Relaxed crystal structures

CsCuWO4 (F-43m), relaxed in r2SCAN+U:
{"group": "F-43m", "cell": {"a": 8.646}, "sites": [["W", "4a", 0, 0, 0], ["Cu", "4c", 0.25, 0.25, 0.25], ["Cs", "4b", 0.5, 0.5, 0.5], ["O", "16e", 0.1191, 0.1191, 0.1191]]}

WMoO6 (Fm-3m), relaxed in r2SCAN+U:
{"group": "Fm-3m", "cell": {"a": 7.586}, "sites": [["W", "4a", 0, 0, 0], ["Mo", "4b", 0.5, 0.5, 0.5], ["O", "24e", 0.2504, 0, 0]]}

WMoO6 (P4/nmm), relaxed in r2SCAN+U:
{"group": "P4/nmm", "origin": 2, "cell": {"a": 5.278, "c": 8.066}, "sites": [["W", "2c", 0.25, 0.25, 0.2887], ["Mo", "2c", 0.25, 0.25, 0.7894], ["O", "2c", 0.25, 0.25, 0.5027], ["O", "2c", 0.25, 0.25, 0.0015], ["O", "8j", 0.9999, 0.9999, 0.2485]]}

KNbWO6 (F-43m), relaxed in r2SCAN+U:
{"group": "F-43m", "cell": {"a": 7.804}, "sites": [["W", "4a", 0, 0, 0], ["Nb", "4b", 0.5, 0.5, 0.5], ["K", "4c", 0.25, 0.25, 0.25], ["O", "24f", 0.2455, 0, 0]]}

KNbWO6 (F-43m), relaxed in r2SCANh:
{"group": "F-43m", "cell": {"a": 7.778}, "sites": [["W", "4a", 0, 0, 0], ["Nb", "4b", 0.5, 0.5, 0.5], ["K", "4c", 0.25, 0.25, 0.25], ["O", "24f", 0.2454, 0, 0]]}

K2TiW3O12 (Pn-3m), relaxed in r2SCAN+U:
{"group": "Pn-3m", "origin": 1, "cell": {"a": 7.719}, "sites": [["Ti", "2a", 0, 0, 0], ["W", "6d", 0, 0.5, 0.5], ["K", "4b", 0.25, 0.25, 0.25], ["O", "12g", 0.2563, 0, 0], ["O", "12f", 0.25, 0, 0.5]]}

NaVWO6 (F-43m), relaxed in r2SCAN+U:
{"group": "F-43m", "cell": {"a": 7.511}, "sites": [["W", "4a", 0, 0, 0], ["V", "4b", 0.5, 0.5, 0.5], ["Na", "4c", 0.25, 0.25, 0.25], ["O", "24f", 0.2531, 0, 0]]}

TlNbWO6 (F-43m), relaxed in r2SCAN+U:
{"group": "F-43m", "cell": {"a": 7.869}, "sites": [["W", "4a", 0, 0, 0], ["Nb", "4b", 0.5, 0.5, 0.5], ["Tl", "4c", 0.25, 0.25, 0.25], ["O", "24f", 0.2451, 0, 0]]}

AgNbWO6 (F-43m), relaxed in r2SCAN+U:
{"group": "F-43m", "cell": {"a": 7.77}, "sites": [["W", "4a", 0, 0, 0], ["Nb", "4b", 0.5, 0.5, 0.5], ["Ag", "4c", 0.25, 0.25, 0.25], ["O", "24f", 0.2457, 0, 0]]}

KNbWO6 (Ima2), relaxed in r2SCAN+U:
{"group": "Ima2", "cell": {"a": 7.338, "b": 10.225, "c": 7.574}, "sites": [["K", "4b", 0.25, 0.1646, 0], ["Nb", "4a", 0, 0, 0.3836], ["W", "4b", 0.25, 0.7485, 0.1536], ["O", "4b", 0.25, 0.0668, 0.3588], ["O", "4b", 0.25, 0.6827, 0.3696], ["O", "8c", 0.0675, 0.6291, 0.6818], ["O", "8c", 0.0694, 0.6299, 0.0504]]}

KNbWO6 (P2), relaxed in r2SCAN+U:
{"group": "P2", "cell": {"a": 12.366, "b": 3.976, "c": 12.396, "beta": 89.82}, "sites": [["K", "1a", 0, 0.52, 0], ["K", "2e", 0.1751, 0.5303, 0.6712], ["K", "2e", 0.3291, 0.5238, 0.1709], ["W", "1b", 0, 0.0548, 0.5], ["Nb", "1c", 0.5, 0.0417, 0], ["Nb", "2e", 0.0807, 0.0315, 0.2134], ["W", "2e", 0.7898, 0.0499, 0.0768], ["Nb", "2e", 0.5723, 0.0393, 0.2894], ["W", "2e", 0.7047, 0.0521, 0.5699], ["O", "1b", 0, 0.4991, 0.5], ["O", "1c", 0.5, 0.4972, 0], ["O", "2e", 0.0754, 0.4932, 0.2074], ["O", "2e", 0.7914, 0.4979, 0.0755], ["O", "2e", 0.5791, 0.494, 0.2968], ["O", "2e", 0.711, 0.4964, 0.574], ["O", "2e", 0.3411, -0.0105, -0.0007], ["O", "2e", 0.9951, -0.0081, 0.3485], ["O", "2e", 0.8487, -0.0073, 0.5039], ["O", "2e", 0.5042, -0.0076, 0.8417], ["O", "2e", 0.1432, -0.0028, 0.0665], ["O", "2e", 0.9256, -0.0055, 0.1401], ["O", "2e", 0.6534, -0.0071, 0.4323], ["O", "2e", 0.5745, -0.0055, 0.6383], ["O", "2e", 0.285, 0.0009, 0.7911], ["O", "2e", 0.2148, -0.0022, 0.2919]]}
